Relaxed structures: P63/mmc TlInS2(10-12) on P4mm BaTiO3(100)

1 cell of TlInS2(10-12) on 4 of BaTiO3(100), with [1-210] along [010]; the film is strained by +3.5% and −0.8% in the plane and −1.0% along its normal. The learned potential PET-MAD placed the film on the substrate, for up to three pairs of terminations. DFT then relaxed up to 6 Å on each side of the interface, with the rest of the substrate held and the rest of the film rigid, and the same atoms of each slab alone.

The interface (20 Ba, 16 In, 60 O, 32 S, 20 Ti and 16 Tl atoms), relaxed in r2SCAN+rVV10:
164
Lattice="3.9762 0 0 0 16.1516 0 0 0 57.6" pbc="T T F"
O 1.981 1.968 6.717
O 1.981 6.006 6.717
O 1.981 10.044 6.717
O 1.981 14.082 6.717
Ba 0.01 0.02 6.762
Ba 0.01 4.058 6.762
Ba 0.01 8.096 6.762
Ba 0.01 12.134 6.762
O 3.968 1.98 8.627
Ti 2.004 2.074 8.61
O 1.986 3.969 8.62
O 3.968 6.018 8.627
Ti 2.004 6.112 8.61
O 1.986 8.007 8.62
O 3.968 10.056 8.627
Ti 2.004 10.15 8.61
O 1.986 12.045 8.62
O 3.968 14.093 8.627
Ti 2.004 14.188 8.61
O 1.986 16.083 8.62
Ba 0.004 0.014 10.667
O 1.986 1.972 10.657
Ba 0.004 4.052 10.667
O 1.986 6.01 10.657
Ba 0.004 8.089 10.667
O 1.986 10.048 10.657
Ba 0.004 12.127 10.667
O 1.986 14.086 10.657
O 0 1.974 12.627
Ti 1.988 2.087 12.627
O 1.988 3.953 12.627
O 0 6.012 12.627
Ti 1.988 6.125 12.627
O 1.988 7.991 12.627
O 0 10.05 12.627
Ti 1.988 10.163 12.627
O 1.988 12.029 12.627
O 0 14.088 12.627
Ti 1.988 14.201 12.627
O 1.988 16.067 12.627
Ba 0 0.013 14.616
O 1.988 1.974 14.616
Ba 0 4.051 14.616
O 1.988 6.012 14.616
Ba 0 8.088 14.616
O 1.988 10.05 14.616
Ba 0 12.126 14.616
O 1.988 14.088 14.616
O 0 1.974 16.604
Ti 1.988 2.087 16.604
O 1.988 3.953 16.604
O 0 6.012 16.604
Ti 1.988 6.125 16.604
O 1.988 7.991 16.604
O 0 10.05 16.604
Ti 1.988 10.163 16.604
O 1.988 12.029 16.604
O 0 14.088 16.604
Ti 1.988 14.201 16.604
O 1.988 16.067 16.604
Ba 0 0.013 18.592
O 1.988 1.974 18.592
Ba 0 4.051 18.592
O 1.988 6.012 18.592
Ba 0 8.088 18.592
O 1.988 10.05 18.592
Ba 0 12.126 18.592
O 1.988 14.088 18.592
Ti 1.924 6.111 20.526
O 0.039 1.977 20.588
Ti 1.928 2.089 20.581
O 2.005 3.942 20.564
O 0.038 5.989 20.577
O 2.002 7.947 20.578
O 0.04 10.054 20.57
Ti 1.937 10.201 20.584
O 2.005 12.036 20.584
O 0.045 14.097 20.591
Ti 1.923 14.212 20.599
O 2.003 16.075 20.591
O 2.022 10.05 22.542
Ba 3.947 0.032 22.599
O 2.006 2.023 22.599
Ba 3.953 3.998 22.617
O 1.999 5.915 22.555
Ba 3.963 8.1 22.561
O 2.02 14.082 22.577
Ba 3.957 12.145 22.658
Ti 1.952 6.137 24.372
O 2.009 7.901 24.361
O 0.08 10.012 24.512
Ti 1.894 10.11 24.498
Ti 1.899 14.324 24.549
O 1.997 16.114 24.452
O 0.068 2.003 24.613
Ti 1.877 2.054 24.584
O 0.043 5.948 24.605
O 2.03 11.94 24.644
O 0.075 14.104 24.572
O 2.028 3.935 24.727
Tl 3.948 4.134 26.607
Tl 3.965 12.068 26.637
S 2.07 9.412 26.925
S 2.043 14.481 27.084
S 2.024 1.727 27.161
In 0.04 0.057 27.506
In 0.091 8.758 28.328
S 2.105 7.487 29.715
S 0.097 10.672 29.909
Tl 2.04 13.357 29.95
S 0.048 15.799 30.061
In 2.091 9.632 31.288
In 0.113 1.636 31.38
Tl 0.113 5.981 31.451
S 2.098 3.165 31.565
S 2.098 11.745 32.697
S 0.112 8.722 32.885
Tl 2.097 14.738 33.812
S 0.111 1.094 33.874
In 2.1 2.833 34.291
In 0.111 10.909 34.292
S 0.115 4.567 34.71
Tl 2.101 7.09 34.781
S 0.11 13.093 35.703
S 2.1 10.07 35.892
Tl 0.109 16.086 36.819
S 2.099 2.442 36.881
In 0.112 4.181 37.298
In 2.099 12.257 37.299
S 2.103 5.915 37.717
Tl 0.113 8.438 37.788
S 2.098 14.441 38.71
S 0.112 11.418 38.898
Tl 2.097 1.282 39.825
S 0.111 3.79 39.888
In 2.1 5.529 40.305
In 0.111 13.605 40.306
S 0.115 7.263 40.724
Tl 2.101 9.787 40.794
S 0.11 15.789 41.717
S 2.1 12.766 41.905
Tl 0.109 2.63 42.832
S 2.099 5.138 42.895
In 0.112 6.877 43.311
In 2.099 14.953 43.312
S 2.103 8.611 43.73
Tl 0.113 11.135 43.801
S 2.098 0.986 44.724
S 0.112 14.114 44.912
Tl 2.101 3.906 45.878
S 0.111 6.484 45.962
In 0.112 0.169 46.302
In 2.103 8.212 46.322
S 0.116 9.993 46.599
Tl 2.106 12.516 46.878
S 0.114 2.381 47.677
S 2.098 15.386 47.919
S 2.097 7.962 48.932
Tl 0.113 5.682 48.974
In 0.122 9.912 49.117
In 2.088 1.369 49.319
S 2.113 11.314 49.84
Tl 0.109 14.287 50.162
S 0.097 1.075 50.863

The strained slab of P63/mmc TlInS2(10-12) alone (16 In, 32 S and 16 Tl atoms), relaxed in r2SCAN+rVV10:
64
Lattice="3.9762 0 0 0 16.1516 0 0 0 38.4" pbc="T T F"
S 2.501 8.637 7.142
Tl 2.372 11.556 7.908
S 0.473 14.494 8.156
In 0.47 8.339 8.652
In 2.436 15.837 8.895
S 3.869 1.79 9.074
Tl 1.938 3.952 9.091
S 0.248 10.451 10.091
S 2.044 7.271 10.36
Tl 0.181 13.302 11.185
S 2.106 15.821 11.4
In 0.08 1.463 11.68
In 2.148 9.486 11.716
S 2.041 3.192 12.051
Tl 0.079 5.751 12.133
S 2.106 11.7 13.103
S 0.12 8.677 13.291
Tl 2.105 14.692 14.218
S 0.119 1.048 14.281
In 2.108 2.787 14.698
In 0.119 10.864 14.698
S 0.123 4.521 15.117
Tl 2.109 7.045 15.187
S 0.118 13.048 16.11
S 2.108 10.025 16.298
Tl 0.117 16.041 17.225
S 2.107 2.396 17.287
In 0.12 4.135 17.704
In 2.107 12.212 17.705
S 2.111 5.869 18.123
Tl 0.121 8.393 18.194
S 2.106 14.396 19.116
S 0.12 11.373 19.305
Tl 2.105 1.237 20.232
S 0.119 3.744 20.294
In 2.108 5.483 20.711
In 0.119 13.56 20.712
S 0.123 7.217 21.13
Tl 2.109 9.741 21.201
S 0.118 15.744 22.123
S 2.108 12.721 22.312
Tl 0.117 2.585 23.239
S 2.107 5.092 23.301
In 0.12 6.831 23.718
In 2.107 14.908 23.719
S 2.111 8.565 24.137
Tl 0.121 11.089 24.208
S 2.106 0.94 25.13
S 0.12 14.069 25.319
Tl 2.109 3.861 26.285
S 0.119 6.439 26.369
In 0.12 0.124 26.708
In 2.111 8.166 26.729
S 0.124 9.948 27.006
Tl 2.113 12.47 27.284
S 0.122 2.336 28.084
S 2.106 15.341 28.326
S 2.105 7.917 29.338
Tl 0.121 5.637 29.381
In 0.13 9.866 29.523
In 2.095 1.323 29.726
S 2.121 11.269 30.247
Tl 0.117 14.242 30.568
S 0.105 1.03 31.269

The interface (20 Ba, 16 In, 60 O, 32 S, 20 Ti and 16 Tl atoms), relaxed in r2SCAN+rVV10:
164
Lattice="3.9762 0 0 0 16.1516 0 0 0 57.6" pbc="T T F"
O 0.096 1.929 6.615
O 2.035 3.887 6.637
O 0.096 5.967 6.615
O 2.035 7.925 6.637
O 0.096 10.005 6.615
O 2.035 11.963 6.637
O 0.096 14.043 6.615
O 2.035 16.001 6.637
Ti 1.912 2.096 6.748
Ti 1.912 6.134 6.748
Ti 1.912 10.172 6.748
Ti 1.912 14.21 6.748
Ba 3.957 0.009 8.548
Ba 3.957 4.047 8.548
Ba 3.957 8.084 8.548
Ba 3.957 12.122 8.548
O 2.011 1.966 8.628
O 2.011 6.004 8.628
O 2.011 10.042 8.628
O 2.011 14.08 8.628
O 0.048 1.962 10.615
Ti 1.919 2.101 10.633
O 2.007 3.935 10.618
O 0.048 6 10.615
Ti 1.919 6.139 10.633
O 2.007 7.973 10.618
O 0.048 10.038 10.615
Ti 1.919 10.177 10.633
O 2.007 12.011 10.618
O 0.048 14.076 10.615
Ti 1.919 14.215 10.633
O 2.007 16.049 10.618
Ba 0 0.013 12.601
O 1.988 1.974 12.601
Ba 0 4.051 12.601
O 1.988 6.012 12.601
Ba 0 8.088 12.601
O 1.988 10.05 12.601
Ba 0 12.126 12.601
O 1.988 14.088 12.601
O 0 1.974 14.589
Ti 1.988 2.087 14.589
O 1.988 3.953 14.589
O 0 6.012 14.589
Ti 1.988 6.125 14.589
O 1.988 7.991 14.589
O 0 10.05 14.589
Ti 1.988 10.163 14.589
O 1.988 12.029 14.589
O 0 14.088 14.589
Ti 1.988 14.201 14.589
O 1.988 16.067 14.589
Ba 0 0.013 16.577
O 1.988 1.974 16.577
Ba 0 4.051 16.577
O 1.988 6.012 16.577
Ba 0 8.088 16.577
O 1.988 10.05 16.577
Ba 0 12.126 16.577
O 1.988 14.088 16.577
O 0 1.974 18.565
Ti 1.988 2.087 18.565
O 1.988 3.953 18.565
O 0 6.012 18.565
Ti 1.988 6.125 18.565
O 1.988 7.991 18.565
O 0 10.05 18.565
Ti 1.988 10.163 18.565
O 1.988 12.029 18.565
O 0 14.088 18.565
Ti 1.988 14.201 18.565
O 1.988 16.067 18.565
Ba 0.004 0.021 20.536
O 1.991 1.968 20.531
Ba 0 4.027 20.523
O 1.971 6.018 20.503
Ba 0.007 8.059 20.535
O 1.996 14.075 20.535
O 1.986 10.066 20.602
Ba 0.012 12.16 20.556
O 1.987 3.968 22.54
O 3.942 6.019 22.498
Ti 2.015 6.075 22.549
Ti 2.047 10.126 22.545
O 0.009 1.972 22.572
Ti 1.981 2.072 22.603
O 1.982 8.039 22.564
O 3.951 10.056 22.633
O 1.99 12.011 22.611
O 0.013 14.113 22.561
Ti 2.009 14.226 22.608
O 1.998 16.098 22.572
O 1.92 5.988 24.373
Ba 0.025 7.987 24.426
Ba 0.021 0.032 24.517
O 1.996 1.978 24.488
Ba 3.966 4.062 24.482
Ba 0.043 12.177 24.467
O 2.015 14.131 24.475
O 1.976 10.041 24.694
S 3.378 6.074 26.996
Tl 2.281 9.956 27.025
S 0.559 12.43 27.746
In 1.325 6.126 28.469
In 2.566 13.921 28.462
S 0.659 15.785 28.588
Tl 2.654 1.953 28.805
S 0.883 8.193 29.837
S 2.627 4.956 30.236
Tl 0.697 11.042 30.78
S 2.649 13.674 30.975
In 2.804 7.331 31.404
In 0.677 15.429 31.354
S 2.665 0.994 31.662
Tl 0.664 3.596 31.928
S 2.732 9.55 32.802
S 0.745 6.527 32.99
Tl 2.731 12.543 33.917
S 0.744 15.05 33.98
In 2.734 0.637 34.396
In 0.745 8.714 34.397
S 0.748 2.372 34.816
Tl 2.735 4.896 34.886
S 0.744 10.898 35.809
S 2.733 7.875 35.997
Tl 0.743 13.891 36.924
S 2.732 0.247 36.986
In 0.746 1.986 37.403
In 2.733 10.062 37.404
S 2.736 3.72 37.822
Tl 0.746 6.244 37.893
S 2.732 12.246 38.815
S 0.745 9.223 39.004
Tl 2.731 15.239 39.931
S 0.744 1.595 39.993
In 2.734 3.334 40.41
In 0.745 11.41 40.411
S 0.748 5.068 40.829
Tl 2.735 7.592 40.9
S 0.744 13.594 41.822
S 2.733 10.571 42.011
Tl 0.743 0.435 42.938
S 2.732 2.943 43
In 0.746 4.682 43.417
In 2.733 12.758 43.418
S 2.736 6.416 43.836
Tl 0.746 8.94 43.906
S 2.732 14.942 44.829
S 0.745 11.919 45.017
Tl 2.735 1.711 45.983
S 0.744 4.289 46.068
In 2.736 6.017 46.428
In 0.746 14.126 46.407
S 0.75 7.798 46.705
Tl 2.739 10.321 46.983
S 0.748 0.186 47.782
S 2.731 13.191 48.024
S 2.73 5.767 49.037
Tl 0.747 3.487 49.08
In 0.755 7.717 49.222
In 2.721 15.326 49.425
S 2.747 9.119 49.946
Tl 0.742 12.092 50.267
S 0.73 15.032 50.968
